Relaxed surfaces of Tb5Se6 (C2/m)

Miller indices refer to the conventional cell with roughly a = 12.8 Å, b = 5.7 Å, c = 8.1 Å, beta = 108.4°. A slab's termination, or an adsorbate's site, needn't be the most stable one. Unless it was free, the lattice is the bulk crystal's, which may come from another functional.

A (010) slab (24 Se and 20 Tb atoms), relaxed in r2SCAN+rVV10:
44
Lattice="8.0691 0 0 4.0061 12.1687 0 0 0 23.9681" pbc="T T F"
Se 6.038 6.084 7.284
Se 1.962 2.109 7.585
Se 6.076 2.069 7.601
Se 2.003 6.084 7.579
Se 5.999 10.1 7.601
Se 10.113 10.06 7.585
Tb 0 0 7.837
Tb 4.043 4.055 7.865
Tb 8.026 4.12 7.902
Tb 4.049 8.049 7.902
Tb 8.033 8.113 7.865
Se 0 0 10.548
Se 4.035 0 10.499
Tb 2.04 1.958 10.506
Tb 6.015 1.975 10.541
Tb 6.06 10.194 10.541
Tb 10.036 10.211 10.506
Se 4.067 4.089 10.573
Se 8.029 4.066 10.614
Tb 2.003 6.084 10.611
Se 4.046 8.102 10.614
Se 8.009 8.08 10.573
Tb 0 0 13.357
Se 2.043 2.018 13.354
Se 6.006 1.996 13.395
Tb 4.057 4.109 13.427
Se 2.003 6.084 13.42
Tb 8.018 8.059 13.427
Se 6.07 10.173 13.395
Se 10.032 10.151 13.354
Tb 8.033 4.126 13.462
Se 6.038 6.084 13.47
Tb 4.043 8.042 13.462
Tb 2.046 1.965 16.066
Tb 6.03 2.029 16.103
Tb 2.003 6.084 16.131
Tb 6.046 10.14 16.103
Tb 10.03 10.204 16.066
Se 0 0 16.389
Se 3.996 4.015 16.368
Se 8.11 3.975 16.383
Se 3.965 8.193 16.383
Se 8.079 8.153 16.368
Se 4.035 0 16.684

A (20-1) slab (12 Se and 10 Tb atoms), relaxed in r2SCAN+rVV10 with the first 11 atoms held:
22
Lattice="5.7254 0 0 2.8627 8.5916 0 0 0 24.023" pbc="T T F"
Se 2.863 5.73 10.544
Tb 5.725 5.722 10.525
Tb 0 0 10.572
Se 2.863 0 10.572
Tb 2.863 2.87 10.619
Se 5.725 2.862 10.599
Tb 2.863 0.057 13.404
Se 2.863 2.849 13.429
Se 5.725 5.724 13.41
Se 2.863 8.564 13.448
Tb 2.863 5.64 13.453
Se 5.725 0.122 7.642
Se 2.863 2.779 7.664
Se 5.725 5.729 7.69
Tb 5.725 2.985 7.82
Tb 5.725 8.503 7.851
Tb 5.725 0.012 16.131
Tb 2.863 2.849 16.112
Tb 5.725 5.695 16.117
Se 5.725 8.577 16.45
Se 2.863 5.722 16.472
Se 5.725 2.852 16.676
